Relaxed structures: R-3m NaErS2(0001) on Pnma Ca2Ge(100)

10 cells of NaErS2(0001) on 3 of Ca2Ge(100), with [1-540] along [011]; the film is strained by +3.1% and −4.8% in the plane and +0.9% along its normal. The learned potential PET-MAD placed the film on the substrate, for up to three pairs of terminations. DFT then relaxed up to 6 Å on each side of the interface, with the rest of the substrate held and the rest of the film rigid, and the same atoms of each slab alone.

The interface (72 Ca, 30 Er, 36 Ge, 30 Na and 60 S atoms), relaxed in r2SCAN+rVV10:
228
Lattice="4.8228 8.9986 0 -9.6456 8.9986 0 0 0 56" pbc="T T F"
Ca -3.619 7.314 6.948
Ca 1.204 7.314 6.948
Ca -3.619 16.313 6.948
Ca -3.622 3.648 7.421
Ca 1.201 3.648 7.421
Ca -3.622 12.647 7.421
Ge -1.208 5.561 8.043
Ge -6.031 14.56 8.043
Ge -1.208 14.56 8.043
Ge -8.44 9.963 8.515
Ge -3.617 9.963 8.515
Ge 1.206 9.963 8.515
Ca -6.028 8.479 9.141
Ca -1.205 8.479 9.141
Ca 3.618 8.479 9.141
Ca -1.202 2.901 10.027
Ca -6.025 11.899 10.027
Ca -1.203 11.899 10.027
Ca -3.615 6.122 10.394
Ca 1.208 6.122 10.394
Ca -3.615 15.121 10.394
Ca -8.441 9.688 11.482
Ca -3.618 9.688 11.482
Ca 1.205 9.688 11.482
Ge -6.029 8.071 12.135
Ge -1.206 8.071 12.135
Ge 3.617 8.071 12.135
Ge -3.617 3.572 12.188
Ge 1.206 3.572 12.188
Ge -3.617 12.57 12.188
Ca -1.206 5.186 12.89
Ca -6.029 14.184 12.89
Ca -1.206 14.184 12.89
Ca -1.206 1.605 13.925
Ca -6.029 10.603 13.925
Ca -1.206 10.603 13.925
Ca -3.617 7.394 14.206
Ca 1.206 7.394 14.206
Ca -3.617 16.393 14.206
Ca -3.617 3.813 15.24
Ca 1.206 3.813 15.24
Ca -3.617 12.811 15.24
Ge -1.206 5.427 15.942
Ge -6.029 14.425 15.942
Ge -1.206 14.425 15.942
Ge -8.44 9.926 15.996
Ge -3.617 9.926 15.996
Ge 1.206 9.926 15.996
Ca -6.029 8.312 16.698
Ca -1.206 8.312 16.698
Ca 3.617 8.312 16.698
Ca -1.206 2.895 17.732
Ca -6.029 11.893 17.732
Ca -1.206 11.893 17.732
Ca -3.617 6.104 18.014
Ca 1.206 6.104 18.014
Ca -3.617 15.103 18.014
Ca -8.44 9.685 19.048
Ca -3.617 9.685 19.048
Ca 1.206 9.685 19.048
Ge -3.617 3.572 19.804
Ge 1.206 3.572 19.804
Ge -6.029 8.071 19.75
Ge -1.206 8.071 19.75
Ge 3.617 8.071 19.75
Ge -3.617 12.57 19.804
Ca -1.206 5.186 20.506
Ca -6.029 14.184 20.506
Ca -1.206 14.184 20.506
Ca -1.206 1.605 21.54
Ca -6.029 10.603 21.54
Ca -1.206 10.603 21.54
Ca -3.617 7.394 21.821
Ca 1.206 7.394 21.821
Ca -3.617 16.393 21.821
Ca -3.617 3.813 22.856
Ca 1.206 3.813 22.856
Ca -3.617 12.811 22.856
Ge -8.398 9.914 23.464
Ge -3.628 9.947 23.539
Ge -1.206 5.427 23.558
Ge 1.201 9.932 23.624
Ge -6.029 14.425 23.558
Ge -1.206 14.425 23.558
Ca -5.975 8.297 24.187
Ca -1.245 8.347 24.206
Ca 3.627 8.309 24.354
Ca -5.982 11.692 25.156
Ca -1.148 11.957 25.388
Ca -1.328 2.998 25.579
Ca 0.685 6.075 25.707
Ca -3.617 6.118 25.783
Ca -3.031 15.057 25.793
Ca -8.363 9.741 26.431
Ca -3.53 9.617 26.602
Ca 1.113 9.669 26.73
Ca -6.052 14.446 26.804
Ge -1.259 7.819 27.177
Ge -3.882 12.517 27.246
Ge -6.079 8.113 27.254
Ge 1.247 3.602 27.398
Ge -3.711 3.687 27.373
Ge 3.776 8.359 27.41
Ca -1.081 5.356 28.892
Ca -1.652 12.98 28.94
Na -4.289 6.726 29.118
Ca -5.79 10.513 29.078
Ca -3.656 16.307 29.23
Ca -0.294 1.822 29.299
Na 1.836 7.949 29.524
Na -1.779 9.178 29.611
Na -6.888 13.612 29.737
Na 1.113 11.698 29.875
S -4.112 8.601 31.229
S -8.025 9.459 31.158
S -2.186 14.808 31.191
S 0.576 4.014 31.305
S -3.125 4.963 31.294
S -0.262 7.602 31.323
S -1.21 11.268 31.287
S -5.17 12.12 31.32
S -6.034 15.721 31.307
S 2.651 10.28 31.376
Er -6.318 7.963 32.702
Er 1.347 6.12 32.845
Er -2.488 7.068 32.793
Er -3.48 10.66 32.793
Er -7.354 11.537 32.823
Er -0.541 13.376 32.82
Er -4.418 14.221 32.787
Er -1.543 3.458 32.877
Er 4.276 8.806 32.853
Er 0.391 9.717 32.861
S 0.116 1.933 34.344
S -4.713 6.497 34.28
S 2.059 8.237 34.339
S -1.824 9.177 34.318
S -5.686 10.036 34.283
S 1.059 11.859 34.338
S -2.76 12.764 34.298
S -6.63 13.635 34.321
S -3.674 16.338 34.266
S -0.859 5.574 34.354
Na 0.782 4.061 36.121
Na -3.076 4.961 36.121
Na -0.182 7.661 36.121
Na -4.041 8.561 36.121
Na -7.899 9.461 36.121
Na 2.711 10.36 36.121
Na -1.147 11.26 36.121
Na -5.005 12.16 36.121
Na -2.112 14.86 36.121
Na -5.97 15.76 36.121
S -1.503 3.453 37.912
S 1.391 6.152 37.912
S -2.467 7.052 37.912
S -6.325 7.952 37.912
S 4.285 8.852 37.912
S 0.427 9.752 37.912
S -3.432 10.651 37.912
S -7.29 11.551 37.912
S -0.538 13.351 37.912
S -4.396 14.251 37.912
Er 0.139 1.962 39.423
Er -0.826 5.561 39.423
Er -4.684 6.461 39.423
Er 2.068 8.261 39.423
Er -1.79 9.16 39.423
Er -5.648 10.06 39.423
Er 1.104 11.86 39.423
Er -2.755 12.76 39.423
Er -6.613 13.66 39.423
Er -3.719 16.359 39.423
S 0.816 4.071 40.934
S -3.042 4.971 40.934
S -0.148 7.67 40.934
S -4.007 8.57 40.934
S -7.865 9.47 40.934
S 2.745 10.37 40.934
S -1.113 11.27 40.934
S -4.971 12.17 40.934
S -2.078 14.869 40.934
S -5.936 15.769 40.934
Na -1.469 3.462 42.725
Na 1.425 6.161 42.725
Na -2.433 7.061 42.725
Na -6.291 7.961 42.725
Na 4.319 8.861 42.725
Na 0.461 9.761 42.725
Na -3.398 10.66 42.725
Na -7.256 11.56 42.725
Na -0.504 13.36 42.725
Na -4.362 14.26 42.725
S 0.182 1.974 44.51
S -0.783 5.574 44.51
S -4.696 6.458 44.513
S 2.056 8.258 44.513
S -1.747 9.173 44.51
S -5.661 10.057 44.513
S 1.091 11.857 44.513
S -2.712 12.772 44.51
S -6.625 13.657 44.513
S -3.676 16.372 44.51
Er -2.994 4.985 46.008
Er -3.959 8.585 46.008
Er 2.793 10.384 46.008
Er -4.923 12.184 46.008
Er -5.888 15.784 46.008
Er 0.817 4.074 46.099
Er -0.148 7.673 46.099
Er -7.864 9.473 46.099
Er -1.113 11.273 46.099
Er -2.077 14.872 46.099
S -1.388 3.484 47.575
S 1.537 6.194 47.628
S -2.353 7.084 47.575
S -6.18 7.993 47.628
S 4.399 8.883 47.575
S 0.572 9.793 47.628
S -3.317 10.683 47.575
S -7.144 11.593 47.628
S -0.392 13.393 47.628
S -4.282 14.283 47.575
Na -4.494 6.517 49
Na 2.258 8.317 49
Na -5.458 10.117 49
Na 1.294 11.916 49
Na -6.423 13.716 49

The strained slab of R-3m NaErS2(0001) alone (30 Er, 30 Na and 60 S atoms), relaxed in r2SCAN+rVV10:
120
Lattice="4.8228 8.9986 0 -9.6456 8.9986 0 0 0 33.6" pbc="T T F"
Na -4.874 6.422 7.277
Na 1.878 8.222 7.277
Na -5.838 10.022 7.277
Na 0.913 11.821 7.277
Na -6.803 13.621 7.277
S -3.184 4.946 8.648
S 3.568 6.746 8.648
S -4.149 8.546 8.648
S 2.603 10.345 8.648
S -5.113 12.145 8.648
S 0.698 4.052 8.697
S -0.267 7.652 8.697
S -7.983 9.451 8.697
S -1.231 11.251 8.697
S -2.196 14.85 8.697
Er -1.499 3.468 10.143
Er -2.463 7.067 10.143
Er 4.288 8.867 10.143
Er -3.428 10.667 10.143
Er -4.392 14.266 10.143
Er 1.341 6.153 10.228
Er -6.375 7.952 10.228
Er 0.377 9.752 10.228
Er -7.34 11.552 10.228
Er -0.587 13.352 10.228
S 0.092 1.964 11.696
S -0.872 5.564 11.696
S -4.679 6.477 11.699
S 2.073 8.277 11.699
S -1.837 9.163 11.696
S -5.644 10.077 11.699
S 1.108 11.876 11.699
S -2.801 12.763 11.696
S -6.608 13.676 11.699
S -3.766 16.362 11.695
Na 0.783 4.078 13.495
Na -3.075 4.977 13.495
Na -0.181 7.677 13.495
Na -4.039 8.577 13.495
Na -7.898 9.477 13.495
Na 2.712 10.377 13.495
Na -1.146 11.276 13.495
Na -5.004 12.176 13.495
Na -2.11 14.876 13.495
Na -5.969 15.776 13.495
S -1.501 3.469 15.286
S 1.392 6.168 15.286
S -2.466 7.068 15.286
S -6.324 7.968 15.286
S 4.286 8.868 15.286
S 0.428 9.768 15.286
S -3.431 10.668 15.286
S -7.289 11.567 15.286
S -0.537 13.367 15.286
S -4.395 14.267 15.286
Er 0.14 1.978 16.797
Er -0.824 5.577 16.797
Er -4.682 6.477 16.797
Er 2.069 8.277 16.797
Er -1.789 9.177 16.797
Er -5.647 10.076 16.797
Er 1.105 11.876 16.797
Er -2.753 12.776 16.797
Er -6.612 13.676 16.797
Er -3.718 16.375 16.797
S 0.817 4.087 18.308
S -3.041 4.987 18.308
S -0.147 7.687 18.308
S -4.005 8.586 18.308
S -7.864 9.486 18.308
S 2.747 10.386 18.308
S -1.112 11.286 18.308
S -4.97 12.186 18.308
S -2.076 14.886 18.308
S -5.934 15.785 18.308
Na -1.467 3.478 20.099
Na 1.426 6.177 20.099
Na -2.432 7.077 20.099
Na -6.29 7.977 20.099
Na 4.32 8.877 20.099
Na 0.462 9.777 20.099
Na -3.396 10.677 20.099
Na -7.255 11.576 20.099
Na -0.503 13.376 20.099
Na -4.361 14.276 20.099
S 0.183 1.99 21.884
S -0.781 5.59 21.884
S -4.695 6.474 21.887
S 2.057 8.274 21.887
S -1.746 9.189 21.884
S -5.659 10.073 21.887
S 1.093 11.873 21.887
S -2.71 12.789 21.884
S -6.624 13.673 21.887
S -3.675 16.388 21.884
Er -2.993 5.001 23.383
Er -3.957 8.601 23.383
Er 2.795 10.401 23.383
Er -4.922 12.2 23.383
Er -5.886 15.8 23.383
Er 0.818 4.09 23.473
Er -0.147 7.689 23.473
Er -7.863 9.489 23.473
Er -1.111 11.289 23.473
Er -2.076 14.888 23.473
S -1.387 3.5 24.949
S -2.351 7.1 24.949
S 4.401 8.899 24.949
S -3.316 10.699 24.949
S -4.28 14.299 24.949
S 1.538 6.21 25.002
S -6.178 8.009 25.002
S 0.574 9.809 25.002
S -7.143 11.609 25.002
S -0.391 13.409 25.002
Na -4.492 6.533 26.375
Na 2.26 8.333 26.375
Na -5.457 10.133 26.375
Na 1.295 11.932 26.375
Na -6.421 13.732 26.375
